Relaxed structures: KNaVF6

In KNaVF6, every Na atom was replaced by Li, Rb or Ag. Each began in the structure of KNaVF6, and the atoms and the lattice relaxed within its symmetry.

KNaVF6 (F-43m), spin-polarized, relaxed in PBE+U (GPAW):
{"group": "F-43m", "cell": {"a": 8.374}, "sites": [["F", "24g", 0.0251, 0.25, 0.25], ["K", "4b", 0, 0, 0.5], ["Na", "4d", 0.25, 0.25, 0.75], ["V", "4c", 0.25, 0.25, 0.25]]}

KNaVF6 (F-43m), spin-polarized, relaxed in PBE (CP2K):
{"group": "F-43m", "cell": {"a": 8.392}, "sites": [["F", "24g", 0.0273, 0.25, 0.75], ["K", "4b", 0, 0, 0.5], ["Na", "4c", 0.25, 0.25, 0.25], ["V", "4d", 0.25, 0.25, 0.75]]}

KLiVF6 (F-43m), spin-polarized, relaxed in PBE+U (GPAW):
{"group": "F-43m", "cell": {"a": 7.993}, "sites": [["F", "24g", 0.014, 0.25, 0.75], ["K", "4b", 0, 0, 0.5], ["Li", "4c", 0.25, 0.25, 0.25], ["V", "4d", 0.25, 0.25, 0.75]]}

KLiVF6 (F-43m), spin-polarized, relaxed in PBE (CP2K):
{"group": "F-43m", "cell": {"a": 7.996}, "sites": [["F", "24g", 0.0159, 0.25, 0.25], ["K", "4b", 0, 0, 0.5], ["Li", "4d", 0.25, 0.25, 0.75], ["V", "4c", 0.25, 0.25, 0.25]]}

KRbVF6 (F-43m), spin-polarized, unstable to distortion according to a learned potential, relaxed in PBE+U (GPAW):
{"group": "F-43m", "cell": {"a": 9.187}, "sites": [["F", "24g", 0.0451, 0.25, 0.75], ["K", "4b", 0, 0, 0.5], ["Rb", "4c", 0.25, 0.25, 0.25], ["V", "4d", 0.25, 0.25, 0.75]]}

KRbVF6 (F-43m), spin-polarized, unstable to distortion according to a learned potential, relaxed in PBE (CP2K):
{"group": "F-43m", "cell": {"a": 9.201}, "sites": [["F", "24g", 0.047, 0.25, 0.75], ["K", "4b", 0, 0, 0.5], ["Rb", "4c", 0.25, 0.25, 0.25], ["V", "4d", 0.25, 0.25, 0.75]]}

KAgVF6 (F-43m), spin-polarized, relaxed in PBE+U (GPAW):
{"group": "F-43m", "cell": {"a": 8.634}, "sites": [["Ag", "4d", 0.25, 0.25, 0.75], ["F", "24g", 0.0314, 0.25, 0.25], ["K", "4b", 0, 0, 0.5], ["V", "4c", 0.25, 0.25, 0.25]]}

KAgVF6 (F-43m), spin-polarized, relaxed in PBE (CP2K):
{"group": "F-43m", "cell": {"a": 8.623}, "sites": [["Ag", "4c", 0.25, 0.25, 0.25], ["F", "24g", 0.033, 0.25, 0.75], ["K", "4b", 0, 0, 0.5], ["V", "4d", 0.25, 0.25, 0.75]]}

KAgVF6 (F-43m), held on the lattice of KNaVF6, spin-polarized, relaxed in PBEsol (VASP):
{"group": "F-43m", "cell": {"a": 8.212}, "sites": [["Ag", "4c", 0.25, 0.25, 0.25], ["F", "24g", 0.0263, 0.25, 0.75], ["K", "4b", 0, 0, 0.5], ["V", "4d", 0.25, 0.25, 0.75]]}

KAgVF6 (F-43m), held on the lattice of KNaVF6, spin-polarized, relaxed in PBE+U (GPAW):
{"group": "F-43m", "cell": {"a": 8.374}, "sites": [["Ag", "4c", 0.25, 0.25, 0.25], ["F", "24g", 0.0266, 0.25, 0.75], ["K", "4b", 0, 0, 0.5], ["V", "4d", 0.25, 0.25, 0.75]]}

KAgVF6 (F-43m), held on the lattice of KNaVF6, spin-polarized, relaxed in PBE (CP2K):
{"group": "F-43m", "cell": {"a": 8.392}, "sites": [["Ag", "4d", 0.25, 0.25, 0.75], ["F", "24g", 0.0287, 0.25, 0.25], ["K", "4b", 0, 0, 0.5], ["V", "4c", 0.25, 0.25, 0.25]]}
